Relaxed crystal structures

TiW (Cmmm), relaxed in PBEsol:
{"group": "Cmmm", "cell": {"a": 3.138, "b": 4.51, "c": 4.419}, "sites": [["Ti", "2a", 0, 0, 0], ["W", "2c", 0.5, 0, 0.5]]}
